Relaxed structures: Fm-3m PbTe(100) on Pbam Ca2SnO4(010)

5 cells of PbTe(100) on 6 of Ca2SnO4(010), with [001] along [101]; the film is strained by +4.9% and +1.5% in the plane and −0.4% along its normal. The learned potential PET-MAD placed the film on the substrate, for up to three pairs of terminations. DFT then relaxed up to 6 Å on each side of the interface, with the rest of the substrate held and the rest of the film rigid, and the same atoms of each slab alone.

The interface (48 Ca, 96 O, 35 Pb, 24 Sn and 35 Te atoms), relaxed in r2SCAN+rVV10:
238
Lattice="3.2679 5.7479 0 -16.3396 5.7479 0 0 0 53.76" pbc="T T F"
O 0 1.084 6.771
O -13.072 6.832 6.771
O -9.804 6.832 6.771
O -6.536 6.832 6.771
O -3.268 6.832 6.771
O 0 6.832 6.771
Sn -14.707 5.712 7.382
Sn -11.439 5.712 7.382
Sn -8.171 5.712 7.382
Sn -4.903 5.712 7.382
Sn -1.635 5.712 7.382
Sn 1.633 5.712 7.382
O -9.804 4.421 7.75
O -6.536 4.421 7.75
O -3.268 4.421 7.75
O 0 4.421 7.75
O -13.072 10.169 7.75
O -9.804 10.169 7.75
Ca -6.536 2.467 8.952
Ca -3.268 2.467 8.952
Ca 0 2.467 8.952
Ca -13.072 8.215 8.952
Ca -9.804 8.215 8.952
Ca -6.536 8.215 8.952
O -1.635 0.795 9.207
O -14.707 6.543 9.207
O -11.439 6.543 9.207
O -8.171 6.543 9.207
O -4.903 6.543 9.207
O -1.636 6.543 9.207
O -8.172 3.655 10.219
O -4.904 3.655 10.219
O -1.636 3.655 10.219
O 1.632 3.655 10.219
O -11.44 9.403 10.219
O -8.172 9.403 10.219
Ca -13.073 5.342 10.404
Ca -9.805 5.342 10.404
Ca -6.537 5.342 10.404
Ca -3.269 5.342 10.404
Ca -0.001 5.342 10.404
Ca -13.073 11.09 10.404
O -3.268 1.569 11.65
O 0 1.569 11.65
O -13.072 7.317 11.65
O -9.804 7.317 11.65
O -6.536 7.317 11.65
O -3.268 7.317 11.65
Sn -8.17 2.874 12.092
Sn -4.902 2.874 12.092
Sn -1.634 2.874 12.092
Sn 1.634 2.874 12.092
Sn -11.438 8.622 12.092
Sn -8.17 8.622 12.092
O -9.804 4.179 12.567
O -6.536 4.179 12.567
O -3.268 4.179 12.567
O 0 4.179 12.567
O -13.072 9.927 12.567
O -9.804 9.927 12.567
Ca 0 0.403 13.851
Ca -13.072 6.151 13.851
Ca -9.804 6.151 13.851
Ca -6.536 6.151 13.851
Ca -3.268 6.151 13.851
Ca 0 6.151 13.851
O -4.902 2.088 13.963
O -1.634 2.088 13.963
O -14.706 7.836 13.963
O -11.438 7.836 13.963
O -8.17 7.836 13.963
O -4.902 7.836 13.963
O -11.438 4.962 15.062
O -8.17 4.962 15.062
O -4.902 4.962 15.062
O -1.634 4.962 15.062
O 1.634 4.962 15.062
O -11.438 10.71 15.062
Ca -6.536 3.277 15.174
Ca -3.268 3.277 15.174
Ca 0 3.277 15.174
Ca -13.072 9.024 15.174
Ca -9.804 9.024 15.174
Ca -6.536 9.024 15.174
O -3.268 1.305 16.457
O 0 1.305 16.457
O -13.072 7.053 16.457
O -9.804 7.053 16.457
O -6.536 7.053 16.457
O -3.268 7.053 16.457
Sn -14.706 5.748 16.932
Sn -11.438 5.748 16.932
Sn -8.17 5.748 16.932
Sn -4.902 5.748 16.932
Sn -1.634 5.748 16.932
Sn 1.634 5.748 16.932
O -9.804 4.443 17.408
O -6.536 4.443 17.408
O -3.268 4.443 17.408
O 0 4.443 17.408
O -13.072 10.191 17.408
O -9.804 10.191 17.408
Ca -6.536 2.471 18.691
Ca -3.268 2.471 18.691
Ca 0 2.471 18.691
Ca -13.072 8.219 18.691
Ca -9.804 8.219 18.691
Ca -6.536 8.219 18.691
O -1.634 0.786 18.803
O -14.706 6.534 18.803
O -11.438 6.534 18.803
O -8.17 6.534 18.803
O -4.902 6.534 18.803
O -1.634 6.534 18.803
O -8.186 3.668 19.876
O -4.897 3.662 19.868
O -1.623 3.66 19.877
O 1.626 3.659 19.886
O -11.436 9.4 19.915
O -8.165 9.404 19.911
Ca -13.066 5.34 20.024
Ca -6.542 5.348 19.991
Ca -3.267 5.345 19.984
Ca 0 5.35 20.002
Ca -9.809 5.353 20.039
Ca -13.07 11.084 19.993
O -3.271 7.329 21.247
O -3.262 1.582 21.288
O 0.002 1.585 21.281
O -13.082 7.315 21.317
O -9.808 7.314 21.332
O -6.535 7.33 21.282
Sn -8.173 2.889 21.742
Sn -4.923 2.89 21.732
Sn -1.634 2.886 21.742
Sn 1.632 2.881 21.755
Sn -11.431 8.616 21.787
Sn -8.162 8.611 21.782
O -6.552 4.191 22.166
O -3.254 4.189 22.186
O -0.013 4.206 22.242
O -13.105 9.924 22.206
O -9.773 9.916 22.24
O -9.796 4.192 22.28
Ca 0.023 0.456 23.447
Ca -6.519 6.124 23.495
Ca -3.321 6.185 23.463
Ca -0.032 6.225 23.506
O -4.925 2.11 23.599
Ca -13.083 6.161 23.564
O -4.875 7.885 23.613
O -1.628 2.164 23.653
Ca -9.785 6.165 23.678
O -11.456 7.84 23.677
O -14.723 7.926 23.673
O -8.155 7.859 23.677
O -11.477 10.724 24.46
Ca -3.314 3.512 24.589
O -4.928 4.991 24.554
Ca -13.075 9.269 24.649
Ca -0.022 3.535 24.713
O 1.621 5.165 24.738
Ca -6.457 9.132 24.729
Ca -9.848 9.218 24.701
Ca -6.464 3.391 24.814
O -1.691 5.12 24.821
O -11.405 4.96 24.884
O -8.085 5.035 24.853
Pb 1.816 6.206 26.838
Pb -7.378 5.581 27.114
Pb -2.307 5.643 27.085
Pb -11.292 4.892 27.278
Te -5.054 7.78 27.277
Te -3.861 2.391 27.355
Te -9.688 7.541 27.411
Te -14.094 5.893 27.52
Te 0.356 3.776 27.788
Pb -12.936 8.588 27.925
Te -6.883 5.145 30.643
Pb -5.087 7.796 30.581
Te -1.032 1.518 30.74
Pb -3.726 3.044 30.743
Te -11.33 4.029 30.741
Pb -14.052 5.585 30.724
Te -2.33 6.099 30.708
Pb -9.514 6.777 30.812
Te -12.699 8.687 30.803
Pb 0.584 4.592 30.866
Pb -0.964 1.602 33.953
Te -3.905 3.326 33.953
Te 0.67 4.476 33.953
Pb -6.846 5.05 33.953
Te -14.362 5.625 33.953
Pb -2.271 6.2 33.953
Te -9.787 6.775 33.953
Te -5.212 7.924 33.953
Pb -12.728 8.499 33.953
Pb -8.153 9.649 33.953
Te -0.964 1.602 37.194
Pb -3.905 3.326 37.194
Pb 0.67 4.476 37.194
Te -6.846 5.05 37.194
Pb -14.362 5.625 37.194
Te -2.271 6.2 37.194
Pb -9.787 6.775 37.194
Pb -5.212 7.924 37.194
Te -12.728 8.499 37.194
Te -8.153 9.649 37.194
Pb -0.964 1.602 40.435
Te -3.905 3.326 40.435
Te 0.67 4.476 40.435
Pb -6.846 5.05 40.435
Te -14.362 5.625 40.435
Pb -2.271 6.2 40.435
Te -9.787 6.775 40.435
Te -5.212 7.924 40.435
Pb -12.728 8.499 40.435
Pb -8.153 9.649 40.435
Te -0.973 1.601 43.798
Te -6.855 5.05 43.798
Te -2.28 6.2 43.798
Te -12.738 8.499 43.798
Te -8.162 9.649 43.798
Pb -3.893 3.318 43.876
Pb 0.682 4.468 43.876
Pb -14.35 5.617 43.876
Pb -9.775 6.767 43.876
Pb -5.2 7.917 43.876
Pb -0.972 1.61 46.833
Pb -6.854 5.059 46.833
Pb -2.279 6.208 46.833
Pb -12.736 8.508 46.833
Pb -8.161 9.657 46.833
Te -3.904 3.319 46.965
Te 0.672 4.468 46.965
Te -14.361 5.618 46.965
Te -9.786 6.768 46.965
Te -5.211 7.917 46.965

The strained slab of Fm-3m PbTe(100) alone (35 Pb and 35 Te atoms), relaxed in r2SCAN+rVV10:
70
Lattice="3.2679 5.7479 0 -16.3396 5.7479 0 0 0 33.6" pbc="T T F"
Te -3.815 3.225 7.069
Te 0.758 4.374 7.07
Te -14.271 5.53 7.07
Te -9.699 6.67 7.07
Te -5.123 7.825 7.069
Pb -1.127 1.714 7.207
Pb -7.013 5.156 7.206
Pb -2.434 6.317 7.205
Pb -12.895 8.61 7.206
Pb -8.312 9.774 7.206
Pb -3.993 3.363 10.177
Pb 0.581 4.513 10.178
Pb -14.45 5.662 10.177
Te -2.197 6.114 10.25
Pb -9.874 6.814 10.178
Pb -5.301 7.96 10.177
Te -12.652 8.416 10.25
Te -8.079 9.563 10.25
Te -0.888 1.517 10.251
Te -6.772 4.966 10.25
Pb -0.998 1.602 13.55
Te -3.939 3.326 13.55
Te 0.636 4.476 13.55
Pb -6.881 5.05 13.55
Te -14.397 5.625 13.55
Pb -2.305 6.2 13.55
Te -9.822 6.775 13.55
Te -5.247 7.925 13.55
Pb -12.763 8.499 13.55
Pb -8.188 9.649 13.55
Te -0.998 1.602 16.791
Pb -3.939 3.326 16.791
Pb 0.636 4.476 16.791
Te -6.881 5.05 16.791
Pb -14.397 5.625 16.791
Te -2.305 6.2 16.791
Pb -9.822 6.775 16.791
Pb -5.247 7.925 16.791
Te -12.763 8.499 16.791
Te -8.188 9.649 16.791
Pb -0.998 1.602 20.032
Te -3.939 3.326 20.032
Te 0.636 4.476 20.032
Pb -6.881 5.05 20.032
Te -14.397 5.625 20.032
Pb -2.305 6.2 20.032
Te -9.822 6.775 20.032
Te -5.247 7.925 20.032
Pb -12.763 8.499 20.032
Pb -8.188 9.649 20.032
Te -1.008 1.602 23.395
Te -6.89 5.05 23.395
Te -2.315 6.2 23.395
Te -12.772 8.499 23.395
Te -8.197 9.649 23.395
Pb -3.928 3.318 23.473
Pb 0.648 4.468 23.473
Pb -14.385 5.618 23.473
Pb -9.81 6.767 23.473
Pb -5.235 7.917 23.473
Pb -1.006 1.61 26.43
Pb -6.889 5.059 26.43
Pb -2.314 6.209 26.43
Pb -12.771 8.508 26.43
Pb -8.196 9.658 26.43
Te -3.938 3.319 26.562
Te 0.637 4.469 26.562
Te -14.396 5.618 26.562
Te -9.82 6.768 26.562
Te -5.245 7.917 26.562

The interface (48 Ca, 96 O, 35 Pb, 24 Sn and 35 Te atoms), relaxed in r2SCAN+rVV10:
238
Lattice="3.2679 5.7479 0 -16.3396 5.7479 0 0 0 53.76" pbc="T T F"
O -8.172 3.879 6.8
O -4.905 3.879 6.8
O -1.637 3.879 6.8
O 1.631 3.879 6.8
O -11.44 9.627 6.8
O -8.172 9.627 6.8
Ca -13.074 5.237 7.036
Ca -9.806 5.237 7.036
Ca -6.538 5.237 7.036
Ca -3.27 5.237 7.036
Ca -0.002 5.237 7.036
Ca -13.074 10.985 7.036
O -3.268 1.515 8.105
O 0 1.515 8.105
O -13.072 7.263 8.105
O -9.804 7.263 8.105
O -6.536 7.263 8.105
O -3.268 7.263 8.105
Sn -4.902 2.851 8.535
Sn -1.634 2.851 8.535
Sn -14.706 8.599 8.535
Sn -11.438 8.599 8.535
Sn -8.17 8.599 8.535
Sn -4.902 8.599 8.535
O -9.804 4.139 9.116
O -6.537 4.139 9.116
O -3.269 4.139 9.116
O -0.001 4.139 9.116
O -13.072 9.887 9.116
O -9.804 9.887 9.116
Ca 0.001 0.41 10.357
O -4.902 2.075 10.417
O -1.634 2.075 10.417
Ca -13.071 6.158 10.357
Ca -9.803 6.158 10.357
Ca -6.535 6.158 10.357
Ca -3.267 6.158 10.357
Ca 0.001 6.158 10.357
O -14.706 7.823 10.417
O -11.438 7.823 10.417
O -8.17 7.823 10.417
O -4.902 7.823 10.417
O -11.439 4.96 11.534
O -8.171 4.96 11.534
O -4.903 4.96 11.534
O -1.635 4.96 11.534
O 1.633 4.96 11.534
O -11.439 10.708 11.534
Ca -6.536 3.277 11.63
Ca -3.268 3.277 11.63
Ca 0 3.277 11.63
Ca -13.072 9.024 11.63
Ca -9.804 9.024 11.63
Ca -6.536 9.024 11.63
O -3.268 1.305 12.914
O 0 1.305 12.914
O -13.072 7.053 12.914
O -9.804 7.053 12.914
O -6.536 7.053 12.914
O -3.268 7.053 12.914
Sn -14.706 5.748 13.389
Sn -11.438 5.748 13.389
Sn -8.17 5.748 13.389
Sn -4.902 5.748 13.389
Sn -1.634 5.748 13.389
Sn 1.634 5.748 13.389
O -9.804 4.443 13.864
O -6.536 4.443 13.864
O -3.268 4.443 13.864
O 0 4.443 13.864
O -13.072 10.191 13.864
O -9.804 10.191 13.864
Ca -6.536 2.471 15.148
Ca -3.268 2.471 15.148
Ca 0 2.471 15.148
Ca -13.072 8.219 15.148
Ca -9.804 8.219 15.148
Ca -6.536 8.219 15.148
O -1.634 0.786 15.259
O -14.706 6.534 15.259
O -11.438 6.534 15.259
O -8.17 6.534 15.259
O -4.902 6.534 15.259
O -1.634 6.534 15.259
O -8.17 3.66 16.359
O -4.902 3.66 16.359
O -1.634 3.66 16.359
O 1.634 3.66 16.359
O -11.438 9.408 16.359
O -8.17 9.408 16.359
Ca -13.072 5.345 16.471
Ca -9.804 5.345 16.471
Ca -6.536 5.345 16.471
Ca -3.268 5.345 16.471
Ca 0 5.345 16.471
Ca -13.072 11.093 16.471
O -3.268 1.569 17.754
O 0 1.569 17.754
O -13.072 7.317 17.754
O -9.804 7.317 17.754
O -6.536 7.317 17.754
O -3.268 7.317 17.754
Sn -8.17 2.874 18.229
Sn -4.902 2.874 18.229
Sn -1.634 2.874 18.229
Sn 1.634 2.874 18.229
Sn -11.438 8.622 18.229
Sn -8.17 8.622 18.229
O -9.804 4.179 18.704
O -6.536 4.179 18.704
O -3.268 4.179 18.704
O 0 4.179 18.704
O -13.072 9.927 18.704
O -9.804 9.927 18.704
Ca 0.005 0.414 20.006
Ca -6.536 6.15 20.004
Ca -3.274 6.143 19.977
Ca -13.069 6.165 20.022
Ca -9.802 6.179 20.005
Ca -0.006 6.154 19.979
O -4.916 2.082 20.095
O -1.645 2.09 20.085
O -14.707 7.845 20.087
O -8.165 7.845 20.096
O -4.895 7.833 20.093
O -11.425 7.851 20.097
Ca 0.001 3.3 21.233
O -4.912 4.922 21.206
O -11.42 4.99 21.227
O -8.146 4.962 21.219
O -1.657 4.971 21.187
O 1.62 4.98 21.171
Ca -6.538 9.062 21.231
O -11.434 10.731 21.229
Ca -6.548 3.249 21.317
Ca -3.265 3.264 21.268
Ca -13.068 9.056 21.256
Ca -9.8 9.056 21.32
O -0.057 1.312 22.506
O -6.486 7.02 22.515
O -13.075 7.055 22.495
O -3.301 1.281 22.58
O -3.285 7.015 22.637
O -9.753 7.07 22.582
Sn -4.895 5.668 23.073
Sn -1.646 5.695 23.083
Sn -14.695 5.775 23.113
Sn -11.451 5.796 23.107
Sn -8.165 5.785 23.079
Sn 1.638 5.752 23.055
O 0.014 4.427 23.445
O -3.257 4.339 23.486
O -9.787 4.481 23.512
O -13.093 10.208 23.471
O -9.788 10.175 23.537
O -6.572 4.37 23.61
Ca -6.441 8.271 24.526
Ca -0.016 2.492 24.575
Ca -13.081 8.272 24.642
Ca -3.314 2.356 24.669
Ca -6.556 2.316 24.844
O -11.469 6.829 24.815
O -14.73 6.866 24.788
Ca -9.799 8.189 24.824
O -1.614 0.958 24.894
O -4.975 6.556 24.874
O -1.671 6.566 24.922
O -8.017 6.797 24.856
Pb -6.512 5.6 26.436
Pb -0.995 0.421 27.133
Te -11.591 10.066 27.099
Pb -2.1 5.741 27.242
Te -4.208 3.318 27.422
Te 0.331 3.866 27.409
Te -5.272 8.146 27.593
Te -9.794 6.369 27.738
Pb -7.979 9.487 27.737
Pb -12.632 7.347 27.835
Pb -3.938 2.812 30.628
Te -2.366 5.852 30.649
Te -1.139 1.127 30.669
Pb 0.501 3.85 30.681
Te -6.842 4.671 30.716
Te -8.39 9.327 30.69
Pb -11.366 10.766 30.728
Pb -9.491 6.235 30.77
Pb -5.09 7.389 30.755
Te -13.014 8.067 30.768
Pb -1.101 1.183 33.931
Te -4.043 2.907 33.931
Te 0.532 4.056 33.931
Pb -6.984 4.631 33.931
Te -14.5 5.206 33.931
Pb -2.409 5.781 33.931
Te -9.925 6.356 33.931
Te -5.35 7.505 33.931
Pb -12.866 8.08 33.931
Pb -8.291 9.23 33.931
Te -1.101 1.183 37.172
Pb -4.043 2.907 37.172
Pb 0.532 4.056 37.172
Te -6.984 4.631 37.172
Pb -14.5 5.206 37.172
Te -2.409 5.781 37.172
Pb -9.925 6.356 37.172
Pb -5.35 7.505 37.172
Te -12.866 8.08 37.172
Te -8.291 9.23 37.172
Pb -1.101 1.183 40.413
Te -4.043 2.907 40.413
Te 0.532 4.056 40.413
Pb -6.984 4.631 40.413
Te -14.5 5.206 40.413
Pb -2.409 5.781 40.413
Te -9.925 6.356 40.413
Te -5.35 7.505 40.413
Pb -12.866 8.08 40.413
Pb -8.291 9.23 40.413
Te -1.111 1.183 43.777
Te -6.993 4.631 43.777
Te -2.418 5.781 43.777
Te -12.876 8.08 43.777
Te -8.3 9.23 43.777
Pb -4.031 2.899 43.855
Pb 0.544 4.049 43.855
Pb -14.488 5.198 43.855
Pb -9.913 6.348 43.855
Pb -5.338 7.498 43.855
Pb -1.11 1.191 46.811
Pb -6.992 4.64 46.811
Pb -2.417 5.789 46.811
Pb -12.874 8.089 46.811
Pb -8.299 9.238 46.811
Te -4.042 2.9 46.943
Te 0.534 4.049 46.943
Te -14.499 5.199 46.943
Te -9.924 6.348 46.943
Te -5.349 7.498 46.943

The interface (48 Ca, 96 O, 35 Pb, 24 Sn and 35 Te atoms), relaxed in r2SCAN+rVV10:
238
Lattice="3.2679 5.7479 0 -16.3396 5.7479 0 0 0 53.76" pbc="T T F"
O -1.634 0.706 7.012
Ca -3.267 2.175 7.014
Ca 0.001 2.175 7.014
O -14.706 6.454 7.012
O -11.438 6.454 7.012
O -8.17 6.454 7.012
O -4.902 6.454 7.012
O -1.634 6.454 7.012
Ca -13.071 7.923 7.014
Ca -9.803 7.923 7.014
Ca -6.535 7.923 7.014
Ca -3.267 7.923 7.014
O -8.17 3.589 7.991
O -4.902 3.589 7.991
O -1.634 3.589 7.991
O 1.634 3.589 7.991
O -11.438 9.336 7.991
O -8.17 9.336 7.991
Ca -13.071 5.294 8.14
Ca -9.803 5.294 8.14
Ca -6.535 5.294 8.14
Ca -3.267 5.294 8.14
Ca 0.001 5.294 8.14
Ca -13.071 11.042 8.14
O -3.269 1.556 9.46
O -0.001 1.556 9.46
O -13.072 7.304 9.46
O -9.804 7.304 9.46
O -6.537 7.304 9.46
O -3.269 7.304 9.46
Sn -4.902 2.86 9.896
Sn -1.634 2.86 9.896
Sn -14.706 8.608 9.896
Sn -11.438 8.608 9.896
Sn -8.17 8.608 9.896
Sn -4.902 8.608 9.896
O -9.804 4.165 10.37
O -6.536 4.165 10.37
O -3.268 4.165 10.37
O 0 4.165 10.37
O -13.072 9.913 10.37
O -9.804 9.913 10.37
Ca 0 0.403 11.653
Ca -13.072 6.151 11.653
Ca -9.804 6.151 11.653
Ca -6.536 6.151 11.653
Ca -3.268 6.151 11.653
Ca 0 6.151 11.653
O -4.902 2.088 11.765
O -1.634 2.088 11.765
O -14.706 7.836 11.765
O -11.438 7.836 11.765
O -8.17 7.836 11.765
O -4.902 7.836 11.765
O -11.438 4.962 12.864
O -8.17 4.962 12.864
O -4.902 4.962 12.864
O -1.634 4.962 12.864
O 1.634 4.962 12.864
O -11.438 10.71 12.864
Ca -6.536 3.277 12.976
Ca -3.268 3.277 12.976
Ca 0 3.277 12.976
Ca -13.072 9.024 12.976
Ca -9.804 9.024 12.976
Ca -6.536 9.024 12.976
O -3.268 1.305 14.259
O 0 1.305 14.259
O -13.072 7.053 14.259
O -9.804 7.053 14.259
O -6.536 7.053 14.259
O -3.268 7.053 14.259
Sn -14.706 5.748 14.734
Sn -11.438 5.748 14.734
Sn -8.17 5.748 14.734
Sn -4.902 5.748 14.734
Sn -1.634 5.748 14.734
Sn 1.634 5.748 14.734
O -9.804 4.443 15.21
O -6.536 4.443 15.21
O -3.268 4.443 15.21
O 0 4.443 15.21
O -13.072 10.191 15.21
O -9.804 10.191 15.21
Ca -6.536 2.471 16.493
Ca -3.268 2.471 16.493
Ca 0 2.471 16.493
Ca -13.072 8.219 16.493
Ca -9.804 8.219 16.493
Ca -6.536 8.219 16.493
O -1.634 0.786 16.605
O -14.706 6.534 16.605
O -11.438 6.534 16.605
O -8.17 6.534 16.605
O -4.902 6.534 16.605
O -1.634 6.534 16.605
O -8.17 3.66 17.704
O -4.902 3.66 17.704
O -1.634 3.66 17.704
O 1.634 3.66 17.704
O -11.438 9.408 17.704
O -8.17 9.408 17.704
Ca -13.072 5.345 17.816
Ca -9.804 5.345 17.816
Ca -6.536 5.345 17.816
Ca -3.268 5.345 17.816
Ca 0 5.345 17.816
Ca -13.072 11.093 17.816
O -3.268 1.569 19.099
O 0 1.569 19.099
O -13.072 7.317 19.099
O -9.804 7.317 19.099
O -6.536 7.317 19.099
O -3.268 7.317 19.099
Sn -8.17 2.874 19.575
Sn -4.902 2.874 19.575
Sn -1.634 2.874 19.575
Sn 1.634 2.874 19.575
Sn -11.438 8.622 19.575
Sn -8.17 8.622 19.575
O -9.792 4.173 20.035
O -6.547 4.181 20.046
O -3.286 4.181 20.018
O 0.013 4.178 20.026
O -9.805 9.925 20.014
O -13.069 9.927 20.051
Ca -0.006 0.417 21.336
Ca -9.786 6.145 21.282
Ca -6.542 6.129 21.308
Ca -13.085 6.157 21.278
Ca -3.287 6.159 21.273
Ca 0.013 6.16 21.284
O -4.909 2.104 21.436
O -1.638 2.095 21.436
O -14.7 7.852 21.446
O -11.413 7.846 21.454
O -8.174 7.824 21.456
O -4.921 7.839 21.451
O -11.44 4.938 22.389
O -1.645 4.938 22.361
O -11.441 10.738 22.55
O -8.16 4.96 22.596
O -4.914 5.023 22.554
O 1.64 4.968 22.588
Ca -6.546 8.993 22.649
Ca -6.514 3.285 22.677
Ca -3.278 3.287 22.679
Ca 0.002 3.292 22.65
Ca -13.065 9.071 22.683
Ca -9.824 9.01 22.758
O -3.331 1.243 23.746
O -0.028 1.32 23.826
O -13.008 7.1 23.802
O -3.228 7.05 23.828
O -9.802 6.962 24.012
Sn -11.465 5.774 24.199
Sn -1.654 5.775 24.17
O -6.594 7.045 24.167
Sn -4.824 5.798 24.432
Sn -14.68 5.932 24.353
Sn 1.601 5.878 24.399
Sn -8.181 5.671 24.483
O -9.956 4.377 24.725
O -6.425 4.413 24.838
O -3.152 4.535 24.799
O -0.119 4.496 24.786
O -13.057 4.669 24.801
O -13.043 10.444 24.985
Pb -6.877 8.583 26.493
Pb -5.928 3.506 26.939
Pb -0.737 3.698 26.914
Te -2.534 1.061 27.04
Te -14.645 7.422 27.019
Te -4.439 6.671 27.156
Pb -13.018 10.291 27.322
Te -8.394 5.384 27.409
Te -10.181 9.071 27.421
Pb -11.538 6.452 27.526
Te -1.204 4.112 30.44
Pb -2.661 1.013 30.461
Te -5.741 3.034 30.456
Pb -4.014 5.704 30.515
Te -11.832 6.275 30.494
Te -6.97 7.625 30.493
Pb -14.672 7.846 30.526
Pb -9.773 9.004 30.455
Pb -8.465 4.512 30.605
Te -13.039 10.973 30.603
Te -2.824 1.247 33.696
Pb -5.765 2.972 33.696
Pb -1.19 4.121 33.696
Te -8.707 4.696 33.696
Te -4.131 5.846 33.696
Pb -11.648 6.42 33.696
Pb -7.072 7.57 33.696
Te -14.589 8.145 33.696
Te -10.014 9.294 33.696
Pb -12.955 11.019 33.696
Pb -2.824 1.247 36.937
Te -5.765 2.972 36.937
Te -1.19 4.121 36.937
Pb -8.707 4.696 36.937
Pb -4.131 5.846 36.937
Te -11.648 6.42 36.937
Te -7.072 7.57 36.937
Pb -14.589 8.145 36.937
Pb -10.014 9.294 36.937
Te -12.955 11.019 36.937
Te -2.824 1.247 40.178
Pb -5.765 2.972 40.178
Pb -1.19 4.121 40.178
Te -8.707 4.696 40.178
Te -4.131 5.846 40.178
Pb -11.648 6.42 40.178
Pb -7.072 7.57 40.178
Te -14.589 8.145 40.178
Te -10.014 9.294 40.178
Pb -12.955 11.019 40.178
Te -5.775 2.972 43.541
Te -1.2 4.121 43.541
Te -11.657 6.42 43.541
Te -7.082 7.57 43.541
Te -12.964 11.019 43.541
Pb -2.812 1.24 43.619
Pb -8.695 4.688 43.619
Pb -4.12 5.838 43.619
Pb -14.577 8.137 43.619
Pb -10.002 9.287 43.619
Pb -5.774 2.98 46.576
Pb -1.198 4.13 46.576
Pb -11.656 6.429 46.576
Pb -7.081 7.579 46.576
Pb -12.963 11.027 46.576
Te -2.823 1.24 46.708
Te -8.705 4.689 46.708
Te -4.13 5.838 46.708
Te -14.588 8.138 46.708
Te -10.012 9.287 46.708
